Relaxed crystal structures

Ba5NiSn2 (Fmmm), relaxed in r2SCAN:
{"group": "Fmmm", "cell": {"a": 12.655, "b": 12.713, "c": 16.119}, "sites": [["Ba", "8e", 0.25, 0.25, 0], ["Ba", "16m", 0, 0.1699, 0.1402], ["Ba", "16n", 0.3104, 0, 0.1363], ["Ni", "8g", 0.0905, 0, 0], ["Sn", "8h", 0, 0.3838, 0], ["Sn", "8f", 0.25, 0.25, 0.25]]}

Ba5Sn3 (I4/mcm), no spin, relaxed in r2SCAN:
{"group": "I4/mcm", "cell": {"a": 9.062, "c": 17.196}, "sites": [["Ba", "4c", 0, 0, 0], ["Ba", "16l", 0.1806, 0.6806, 0.1414], ["Sn", "4a", 0, 0, 0.25], ["Sn", "8h", 0.3857, 0.8857, 0]]}

Sr8NiSn (C2), relaxed in r2SCAN:
{"group": "C2", "cell": {"a": 15.487, "b": 14.581, "c": 11.037, "beta": 131.02}, "sites": [["Sr", "4c", 0.0553, 0, 0.8507], ["Sr", "4c", 0.0589, 0.7441, 0.3474], ["Sr", "4c", 0.0688, 0.4852, 0.8597], ["Sr", "4c", 0.0797, 0.2489, 0.3203], ["Sr", "4c", 0.2016, 0.5188, 0.645], ["Sr", "4c", 0.2329, 0.2603, 0.1457], ["Sr", "4c", 0.2377, 0.7643, 0.1884], ["Sr", "4c", 0.239, 0.997, 0.6592], ["Ni", "2a", 0, 0.1783, 0], ["Ni", "2a", 0, 0.3362, 0], ["Sn", "2b", 0, 0.3609, 0.5], ["Sn", "2b", 0, 0.8974, 0.5]]}

Sr8NiSn (P-6m2), relaxed in r2SCAN:
{"group": "P-6m2", "cell": {"a": 8.925, "c": 14.092}, "sites": [["Sr", "1e", "2/3", "1/3", 0], ["Sr", "3j", 0.1602, 0.8398, 0], ["Sr", "2g", 0, 0, 0.255], ["Sr", "6n", 0.4859, 0.5141, 0.2311], ["Sr", "1d", "1/3", "2/3", 0.5], ["Sr", "3k", 0.8304, 0.1696, 0.5], ["Ni", "2h", "1/3", "2/3", 0.0835], ["Sn", "2i", "2/3", "1/3", 0.3447]]}

Sr12Ni2Sn5 (P-6), relaxed in r2SCAN:
{"group": "P-6", "cell": {"a": 8.639, "c": 10.508}, "sites": [["Sr", "3j", 0.2495, 0.9527, 0], ["Sr", "3k", 0.251, -0.0058, 0.5], ["Sr", "6l", 0.5918, 0.0116, 0.2595], ["Ni", "2h", "1/3", "2/3", 0.1065], ["Sn", "1e", "2/3", "1/3", 0], ["Sn", "1d", "1/3", "2/3", 0.5], ["Sn", "1f", "2/3", "1/3", 0.5], ["Sn", "2g", 0, 0, 0.2455]]}

Ba12Ni2Sn5 (P-6), relaxed in r2SCAN:
{"group": "P-6", "cell": {"a": 8.943, "c": 11.214}, "sites": [["Ba", "3j", 0.2503, 0.9489, 0], ["Ba", "3k", 0.2516, 0.9957, 0.5], ["Ba", "6l", 0.5874, 0.0071, 0.2596], ["Ni", "2h", "1/3", "2/3", 0.1014], ["Sn", "1e", "2/3", "1/3", 0], ["Sn", "1d", "1/3", "2/3", 0.5], ["Sn", "1f", "2/3", "1/3", 0.5], ["Sn", "2g", 0, 0, 0.2439]]}

Ba12Ni2Sn5 (P3), no spin, relaxed in r2SCAN:
{"group": "P3", "cell": {"a": 9.048, "c": 10.958}, "sites": [["Ba", "3d", 0.0811, 0.3997, 0], ["Ba", "3d", 0.082, 0.3581, 0.5078], ["Ba", "3d", 0.3508, 0.2668, 0.2498], ["Ba", "3d", 0.3612, 0.2757, 0.754], ["Ni", "1a", 0, 0, 0.4641], ["Ni", "1a", 0, 0, 0.6781], ["Sn", "1a", 0, 0, 0.9306], ["Sn", "1b", "1/3", "2/3", 0.2585], ["Sn", "1b", "1/3", "2/3", 0.7469], ["Sn", "1c", "2/3", "1/3", 0.0052], ["Sn", "1c", "2/3", "1/3", 0.4928]]}
